Relaxed surfaces of Na6Be8O11 (P-1)

Miller indices refer to the conventional cell with roughly a = 5.3 Å, b = 6.4 Å, c = 8.4 Å, alpha = 101.7°, beta = 96.4°, gamma = 105.8°. A slab's termination, or an adsorbate's site, needn't be the most stable one. Unless it was free, the lattice is the bulk crystal's, which may come from another functional.

A (10-1) slab (24 Be, 18 Na and 33 O atoms), relaxed in r2SCAN with the first 31 atoms held:
75
Lattice="6.3788 0 0 -3.0429 8.8828 0 0 0 29.2003" pbc="T T F"
O 2.255 2.745 11.674
Na 2.041 7.884 11.94
Na -0.659 6.189 12.12
Na 2.804 4.962 12.55
Na 0.105 3.266 12.731
O -0.109 8.406 12.996
O -2.439 7.147 13.469
Na 2.986 1.765 13.602
Be -1.518 8.412 13.652
O 1.411 6.27 13.874
Be 0.612 7.736 14.234
O 0.959 0.798 14.308
O -0.977 4.916 14.362
Be 5.827 0.884 14.54
Be 2.674 7.099 14.478
O 5.188 2.268 14.6
Be 4.55 3.652 14.661
Be -1.719 6.32 14.722
O 1.932 8.503 14.838
O 3.039 3.738 14.893
Be 0.343 5.683 14.967
O -0.456 7.149 15.326
Be 2.473 5.007 15.548
Na 1.012 2.771 15.599
O 3.394 6.272 15.731
O 1.064 5.013 16.204
Na 3.893 1.269 16.469
Na -1.849 8.457 16.65
Na 1.614 7.23 17.08
Na -1.086 5.534 17.261
O 1.743 1.791 17.526
Na 3.263 5.683 7.762
Na 0.631 3.799 7.989
O 1.108 6.122 8.411
O -1.235 4.869 8.896
Be -0.325 6.153 9.028
Na 1.154 8.34 9.18
O 2.551 3.999 9.308
Be 1.788 5.46 9.723
O -0.885 7.405 9.697
O 0.188 2.649 9.898
Be 3.855 4.76 9.919
Be -2.384 7.501 10.006
Be 5.759 1.35 10.181
Be -0.549 4.046 10.221
O 3.143 6.208 10.232
O 3.313 8.833 10.181
O 4.256 1.392 10.48
Be 1.532 3.387 10.45
O 0.722 4.896 10.796
Na 2.152 0.529 10.99
Be 3.673 2.685 11.031
O 4.554 3.996 11.175
O 5.823 0.54 18.025
Be 0.325 1.85 18.169
Na 1.846 4.007 18.21
O 0.233 8.523 18.404
Be 2.466 1.149 18.75
O -0.258 3.144 18.72
Be 4.547 0.49 18.979
Be 4.618 3.186 19.019
O 4.021 4.586 19.019
O -2.188 7.21 18.968
Be 3.34 5.918 19.195
O 3.81 1.887 19.302
Be -2.9 8.659 19.281
O 1.84 6.014 19.503
Be -0.833 7.958 19.477
O 1.447 0.537 19.892
Na -0.199 5.079 20.02
Be 1.281 7.266 20.172
O 2.19 8.55 20.305
O -0.153 7.297 20.789
Na 3.367 0.737 21.211
Na -2.308 7.735 21.439

A (11-1) slab (24 Be, 18 Na and 33 O atoms), relaxed in r2SCAN with the first 27 atoms held:
75
Lattice="9.108 0 0 4.3672 8.1049 0 0 0 25.045" pbc="T T F"
Na 9.394 0.981 10.681
O 6.828 5.008 10.887
Be 5.62 6.208 11.019
Be 5.543 4.014 11.088
O 4.335 5.215 11.22
Na 6.51 1.137 11.425
Na 11.301 5.918 11.787
O 8.305 2.486 12.134
O 8.913 6.239 12.098
Na 3.252 3.048 12.156
Be 7.371 5.76 12.223
O 5.694 3.097 12.367
O 6.225 6.907 12.376
Be 7.192 3.438 12.598
Be 2.4 0.185 12.832
O 1.494 1.412 12.792
Be 9.697 2.639 12.752
Be 9.272 7.49 12.985
O 10.239 4.021 13.208
O 10.77 7.831 13.216
O 3.792 0.338 13.45
Be 9.093 5.168 13.36
Na 13.212 7.881 13.427
O 7.551 4.689 13.486
Na 5.163 5.01 13.797
Na 5.587 1.687 14.158
O 12.129 5.714 14.364
O 10.455 4.428 7.361
Be 9.322 3.497 7.844
Be 9.315 5.41 7.818
O 8.092 4.466 7.943
Na 1.488 0.468 8.058
Na 5.994 5.112 8.489
Be 11.244 5.14 8.567
O 3.65 5.562 8.609
O 9.552 2.329 8.78
O 10.001 6.342 8.814
Na 7.127 2.391 8.908
Be 1.9 2.688 9.319
Be 10.623 7.669 9.315
O 5.441 0.828 9.401
O 2.922 1.575 9.371
Be 4.407 1.921 9.432
Be 3.989 6.806 9.462
O 4.934 3.363 9.702
O 5.501 7.108 9.702
Be 3.771 4.505 9.849
O 11.301 4.079 9.932
Na 7.921 7.48 10.019
O 12.008 7.746 9.981
Na 9.003 4.48 10.423
Be 10.936 6.917 14.493
Be 10.833 4.727 14.584
O 9.639 5.925 14.717
Na 2.563 1.884 14.848
Na 7.457 6.536 15.259
Na 8.478 3.504 15.636
O 5.145 6.817 15.582
O 4.423 3.09 15.724
Be 3.581 6.446 15.719
O 10.952 3.853 15.932
O 11.53 7.562 15.894
Be 7.711 0.904 16.148
Be 1.183 0.091 16.205
O 9.206 1.192 16.192
O 6.7 2.024 16.177
Be 3.363 4.082 16.178
Be 5.888 3.299 16.251
O 2.604 0.367 16.623
Na 4.717 0.903 16.647
O 6.472 4.676 16.569
Be 5.294 5.595 16.594
O 3.78 5.365 16.957
Na 10.56 5.835 17.016
Na 1.605 2.191 17.469

A (-111) slab (24 Be, 18 Na and 33 O atoms), relaxed in r2SCAN:
75
Lattice="7.2513 0 0 0.601 9.3703 0 0 0 25.9582" pbc="T T F"
Be 1.357 5.568 7.828
Be 2.537 2.753 8.12
O 2.387 4.364 8.11
O 7.194 4.928 8.058
Na 4.06 6.195 8.147
O 1.761 6.981 8.173
Na 2.905 9.241 8.343
O 3.676 1.873 8.438
O 1.06 2.31 8.543
Na 5.376 3.308 8.465
Be 0.894 3.848 8.809
Be 0.751 7.74 9.09
O 0.82 9.245 9.323
Be 0.177 1.379 9.406
Na 4.947 0.364 9.572
Be 6.812 5.401 9.553
O 4.362 7.763 9.795
O 5.27 5.136 9.999
O 7.017 6.932 10.007
Na 2.574 5.724 10.235
O 0.654 4.315 10.337
O 6.472 2.043 10.427
Be 5.444 6.814 10.457
Na 2.76 2.474 10.634
Be 6.815 3.428 11.013
Be 3.685 8.286 11.079
O 3.423 0.316 11.615
Be 5.069 4.935 11.617
Na 0.594 8.953 11.627
O 2.618 7.397 11.845
O 5.22 6.58 12.085
O 3.525 4.767 12.156
Na 0.383 5.919 12.222
Na 5.062 1.907 12.289
O 6.142 3.974 12.296
Be 3.686 6.344 12.571
Be 2.634 0.851 12.817
O 2.687 2.364 12.979
Be 2.741 3.877 13.141
Be 2.289 7.755 13.387
O 6.484 0.755 13.662
Na 0.312 2.821 13.67
Na 5.592 8.18 13.737
O 2.451 9.331 13.803
O 0.755 7.519 13.873
O 3.357 6.702 14.113
O 1.952 4.413 14.343
Na 5.382 5.145 14.331
Be 0.906 9.164 14.341
Be 5.811 1.3 14.945
Be 2.291 5.812 14.879
Na 2.614 2.254 15.324
O 6.153 2.686 15.532
Be 0.531 7.285 15.501
O 4.72 0.413 15.622
Na 3.401 8.375 15.723
O 6.209 7.167 15.952
O 0.706 8.962 15.959
O 1.613 6.335 16.163
Na 0.427 4.364 16.386
Be 6.414 8.698 16.405
Be 5.197 3.35 16.552
O 5.155 4.854 16.635
Be 5.224 6.359 16.868
Be 4.48 0.881 17.149
O 4.314 2.418 17.416
Na 7.249 1.42 17.493
O 1.698 2.856 17.52
Na 3.07 4.857 17.615
O 2.988 0.365 17.849
Be 2.837 1.975 17.838
O 4.215 7.118 17.785
Na 1.915 7.904 17.811
O 6.032 9.171 17.901
Be 4.619 8.531 18.13
